Crystal record: Ce2PdPt5Al4 (Cmmm)

This crystal was derived from CaPt3Al2 (P6/mmm; itself a constructed crystal) by replacing 16.7% of the Pt by Pd in an ordered pattern, then replacing Ca by Ce.

We optimised the atoms and lattice with plane-wave PBEsol in VASP, keeping the symmetry. We then ran rev-vdW-DF2+SOC (VASP) on the result. For comparison we relaxed it with the hybrid HSE06 (our DFT code).

Computing times, on virtual CPUs of a shared Intel Xeon server
Method | k-points | One run
PBEsol (VASP) | 6×6×4 | not given
rev-vdW-DF2+SOC (VASP) | 6×6×4 | not given
r2SCAN (our DFT code) | 6×6×4 | 2.1 min on 8 CPUs
HSE06 (our DFT code) | 6×6×4 | 38 min on 16 CPUs
One run is the wall time to compute the 12-atom cell from scratch, at fixed geometry with those k-points, plus any analysis of its bands, orbitals and charges, which differs between methods.

In a related crystal, the density of states within 0.4 eV of E_F still moved on a denser k-mesh. HSE06 tends to make a metal's bands too wide and its moments too large, so a GGA is often nearer to measurement. The density of states is a broadened average over interpolated bands, and can be 20% or more from the value at the Fermi level itself. The spins were started parallel, and another order may lie lower.

The crystal is orthorhombic (Cmmm). Its primitive cell in POSCAR format:
Ce2PdPt5Al4
1.0
5.5202 0 0
-2.7601 4.7786 0
0 0 7.9556
Al Ce Pd Pt
4 2 1 5
Direct
0.3329 0.6658 0.0007
0.3329 0.6658 0.4993
0.6671 0.3342 0.0007
0.6671 0.3342 0.4993
0 0 0.9972
0 0 0.5028
0.5 0 0.25
0.5 0 0.75
0.5 0.5 0.25
0.5 0.5 0.75
0 0.5 0.25
0 0.5 0.75

At 0 K, the machine-learned potential PET-OMat-S finds it unstable, with imaginary vibration at the zone centre (down to 33i cm⁻¹).

Formation energy (eV/atom): PBEsol gives −0.966
Spin moment per atom (μB): PBEsol gives 0.11, HSE06 gives 0.17, rev-vdW-DF2+SOC gives 0.10
Volume per atom (Å³): PBEsol gives 17.49
Density of states within 0.4 eV of E_F (states/eV per atom): PBEsol gives 1.82, HSE06 gives 0.37, rev-vdW-DF2+SOC gives 1.64

It has no band gap in PBEsol, and the states at the Fermi level are mainly Ce f. It has none in HSE06 either. PBEsol in our DFT code has no result, as its electronic state failed the program's own checks. LDA in our DFT code has no result, as its electronic state failed the program's own checks.